Relaxed structures: Fm-3m Al(111) on F-43m CuI(111)A

9 cells of Al(111) on 4 of CuI(111)A, with [01-1] along [10-1]; the film is strained by +0.3% and +0.3% in the plane and −0.1% along its normal. The learned potential PET-MAD placed the film on the substrate, for up to three pairs of terminations. DFT then relaxed up to 6 Å on each side of the interface, with the rest of the substrate held and the rest of the film rigid, and the same atoms of each slab alone.

The interface (Al54Cu28I28), relaxed in r2SCAN+rVV10:
110
Lattice="8.4643 0 0 -4.2321 7.3303 0 0 0 50.4" pbc="T T F"
I 0.008 2.386 7.453
I 4.242 2.436 7.495
I -2.156 6.129 7.465
I 2.171 6.13 7.467
Cu 4.243 0.012 8.365
Cu 2.15 3.647 8.369
Cu 6.337 3.645 8.372
Cu 0.01 4.877 8.434
Cu 0.01 0.001 8.495
I 4.23 0.011 11.005
I 2.123 3.66 11.004
I 6.338 3.66 11.004
I -0.001 0.001 11.05
Cu 2.116 1.222 11.849
Cu 6.348 1.222 11.849
Cu 0 4.887 11.849
Cu 4.232 4.887 11.849
I 2.116 1.222 14.441
I 6.348 1.222 14.441
I 0 4.887 14.441
I 4.232 4.887 14.441
Cu 0 2.443 15.305
Cu 4.232 2.443 15.305
Cu -2.116 6.109 15.305
Cu 2.116 6.109 15.305
I 0 2.443 17.896
I 4.232 2.443 17.896
I -2.116 6.109 17.896
I 2.116 6.109 17.896
Cu 0 0 18.76
Cu 4.232 0 18.76
Cu -2.116 3.665 18.76
Cu 2.116 3.665 18.76
I 0 0 21.352
I 4.232 0 21.352
I -2.116 3.665 21.352
I 2.116 3.665 21.352
Cu 2.116 1.222 22.216
Cu 6.348 1.222 22.216
Cu 0 4.887 22.216
Cu 4.232 4.887 22.216
I 2.124 1.247 24.804
I 6.326 1.24 24.807
I -0.011 4.897 24.769
I 4.219 4.878 24.803
Cu -0.005 2.467 25.624
Cu -2.114 6.114 25.604
Cu 2.094 6.108 25.622
Cu 4.23 2.454 25.77
I -0.013 2.41 28.189
I -2.204 6.175 28.165
I 2.151 6.16 28.187
I 4.243 2.455 28.353
Cu -1.48 4.096 29.62
Cu 1.373 4.112 29.643
Cu -0.039 6.586 29.62
Al 4.181 2.493 31.324
Al 8.424 0.043 31.54
Al 2.765 0.079 31.506
Al 5.61 0.079 31.509
Al 1.393 2.459 31.529
Al 6.985 2.461 31.511
Al -0.05 4.934 31.517
Al 2.816 4.924 31.528
Al 5.563 4.926 31.506
Al 4.22 0.852 33.813
Al -0.02 3.288 33.815
Al 2.809 3.286 33.812
Al 5.622 3.281 33.814
Al -1.426 5.731 33.813
Al 1.393 5.735 33.815
Al 7.035 0.846 33.866
Al 1.389 0.853 33.867
Al 4.206 5.732 33.867
Al 0.024 1.637 36.122
Al 2.845 1.637 36.122
Al 5.667 1.637 36.122
Al -1.387 4.081 36.122
Al 1.434 4.081 36.122
Al 4.256 4.081 36.122
Al -2.798 6.524 36.122
Al 0.024 6.524 36.122
Al 2.845 6.524 36.122
Al 0.024 0.008 38.417
Al 2.845 0.008 38.417
Al 5.666 0.008 38.417
Al -1.387 2.452 38.417
Al 1.434 2.452 38.417
Al 4.256 2.452 38.417
Al -2.798 4.895 38.417
Al 0.024 4.895 38.417
Al 2.845 4.895 38.417
Al 1.439 0.822 40.708
Al 4.26 0.822 40.708
Al 7.081 0.822 40.708
Al 0.028 3.266 40.708
Al 2.849 3.266 40.708
Al 5.671 3.266 40.708
Al -1.383 5.709 40.708
Al 1.439 5.709 40.708
Al 4.26 5.709 40.708
Al 0.03 1.631 43.022
Al 2.852 1.631 43.022
Al 5.673 1.631 43.022
Al -1.38 4.075 43.022
Al 1.441 4.075 43.022
Al 4.262 4.075 43.022
Al -2.791 6.518 43.022
Al 0.03 6.518 43.022
Al 2.852 6.518 43.022

The strained slab of Fm-3m Al(111) alone (Al54), relaxed in r2SCAN+rVV10:
54
Lattice="8.4643 0 0 -4.2321 7.3303 0 0 0 25.6" pbc="T T F"
Al 2.762 0.062 7.011
Al 5.583 0.062 7.011
Al 8.405 0.062 7.011
Al 1.351 2.505 7.011
Al 4.172 2.505 7.011
Al 6.994 2.505 7.011
Al -0.06 4.949 7.011
Al 2.762 4.949 7.011
Al 5.583 4.949 7.011
Al 1.358 0.874 9.358
Al 4.179 0.874 9.358
Al 7.001 0.874 9.358
Al -0.053 3.317 9.358
Al 2.769 3.317 9.358
Al 5.59 3.317 9.358
Al -1.463 5.761 9.358
Al 1.358 5.761 9.358
Al 4.179 5.761 9.358
Al -0.033 1.68 11.653
Al 2.788 1.68 11.653
Al 5.609 1.68 11.653
Al -1.444 4.124 11.653
Al 1.377 4.124 11.653
Al 4.199 4.124 11.653
Al -2.855 6.567 11.653
Al -0.033 6.567 11.653
Al 2.788 6.567 11.653
Al 2.788 0.051 13.947
Al 5.609 0.051 13.947
Al 8.431 0.051 13.947
Al 1.377 2.495 13.947
Al 4.199 2.495 13.947
Al 7.02 2.495 13.947
Al -0.033 4.938 13.947
Al 2.788 4.938 13.947
Al 5.609 4.938 13.947
Al 1.382 0.865 16.238
Al 4.203 0.865 16.238
Al 7.024 0.865 16.238
Al -0.029 3.309 16.238
Al 2.792 3.309 16.238
Al 5.614 3.309 16.238
Al -1.44 5.752 16.238
Al 1.382 5.752 16.238
Al 4.203 5.752 16.238
Al -0.027 1.674 18.552
Al 2.795 1.674 18.552
Al 5.616 1.674 18.552
Al -1.437 4.118 18.552
Al 1.384 4.118 18.552
Al 4.206 4.118 18.552
Al -2.848 6.561 18.552
Al -0.027 6.561 18.552
Al 2.795 6.561 18.552

The interface (Al54Cu28I28), relaxed in r2SCAN+rVV10:
110
Lattice="8.4643 0 0 -4.2321 7.3303 0 0 0 51.84" pbc="T T F"
I 4.236 2.362 6.812
I -2.043 6.137 6.824
I 2.057 6.149 6.813
Cu 0.008 7.326 7.855
Cu 2.944 4.139 8.071
Cu 5.535 4.125 8.076
Cu 4.237 6.387 8.072
I 0.004 0.03 10.438
I 4.235 -0.001 10.422
I -2.086 3.651 10.441
I 2.096 3.652 10.437
Cu 4.24 4.886 11.219
Cu 2.148 1.207 11.276
Cu 6.328 1.204 11.276
Cu 0.007 4.917 11.277
I 2.116 1.222 13.86
I 6.348 1.222 13.86
I 0 4.887 13.86
I 4.232 4.887 13.86
Cu 0 2.443 14.724
Cu 4.232 2.443 14.724
Cu -2.116 6.109 14.724
Cu 2.116 6.109 14.724
I 0 2.443 17.316
I 4.232 2.443 17.316
I -2.116 6.109 17.316
I 2.116 6.109 17.316
Cu 0 0 18.18
Cu 4.232 0 18.18
Cu -2.116 3.665 18.18
Cu 2.116 3.665 18.18
I 0 0 20.771
I 4.232 0 20.771
I -2.116 3.665 20.771
I 2.116 3.665 20.771
Cu 2.116 1.222 21.635
Cu 6.348 1.222 21.635
Cu 0 4.887 21.635
Cu 4.232 4.887 21.635
I 2.116 1.222 24.227
I 6.348 1.222 24.227
I 0 4.887 24.227
I 4.232 4.887 24.227
Cu -0.045 2.497 25.218
Cu 4.286 2.502 25.209
Cu -2.121 6.17 25.316
Cu 2.125 6.17 25.35
Cu 6.35 2.946 26.816
Cu -0.024 6.514 26.798
Cu 4.258 6.53 26.802
I 4.254 1.657 27.641
I -0.02 1.669 27.656
I -2.118 5.321 27.83
I 2.115 5.456 27.857
Cu 2.121 2.94 28.322
I 2.147 2.828 30.824
Al 0.67 2 33.631
Al 3.552 1.997 33.627
Al 6.345 2.018 33.571
Al -0.714 4.462 33.593
Al 2.11 4.494 33.626
Al 4.935 4.459 33.592
Al -2.119 6.9 33.59
Al 0.699 6.9 33.572
Al 3.526 6.9 33.564
Al 7.724 1.212 35.944
Al 6.314 3.662 35.938
Al -0.739 6.106 35.938
Al 2.089 6.111 35.943
Al 4.903 6.106 35.936
Al 2.081 1.214 35.956
Al 4.917 1.212 35.955
Al 0.675 3.662 35.958
Al 3.496 3.666 35.956
Al 0.635 0.428 38.248
Al 3.456 0.428 38.248
Al 6.278 0.428 38.248
Al -0.776 2.871 38.248
Al 2.046 2.871 38.248
Al 4.867 2.871 38.248
Al -2.187 5.315 38.248
Al 0.635 5.315 38.248
Al 3.456 5.315 38.248
Al 0.635 2.057 40.542
Al 3.456 2.057 40.542
Al 6.278 2.057 40.542
Al -0.776 4.5 40.542
Al 2.046 4.5 40.542
Al 4.867 4.5 40.542
Al -2.187 6.944 40.542
Al 0.635 6.944 40.542
Al 3.456 6.944 40.542
Al 2.047 1.238 42.833
Al 4.869 1.238 42.833
Al 7.69 1.238 42.833
Al 0.636 3.682 42.833
Al 3.458 3.682 42.833
Al 6.279 3.682 42.833
Al -0.774 6.125 42.833
Al 2.047 6.125 42.833
Al 4.869 6.125 42.833
Al 0.633 0.419 45.147
Al 3.455 0.419 45.147
Al 6.276 0.419 45.147
Al -0.778 2.863 45.147
Al 2.044 2.863 45.147
Al 4.865 2.863 45.147
Al -2.188 5.306 45.147
Al 0.633 5.306 45.147
Al 3.455 5.306 45.147
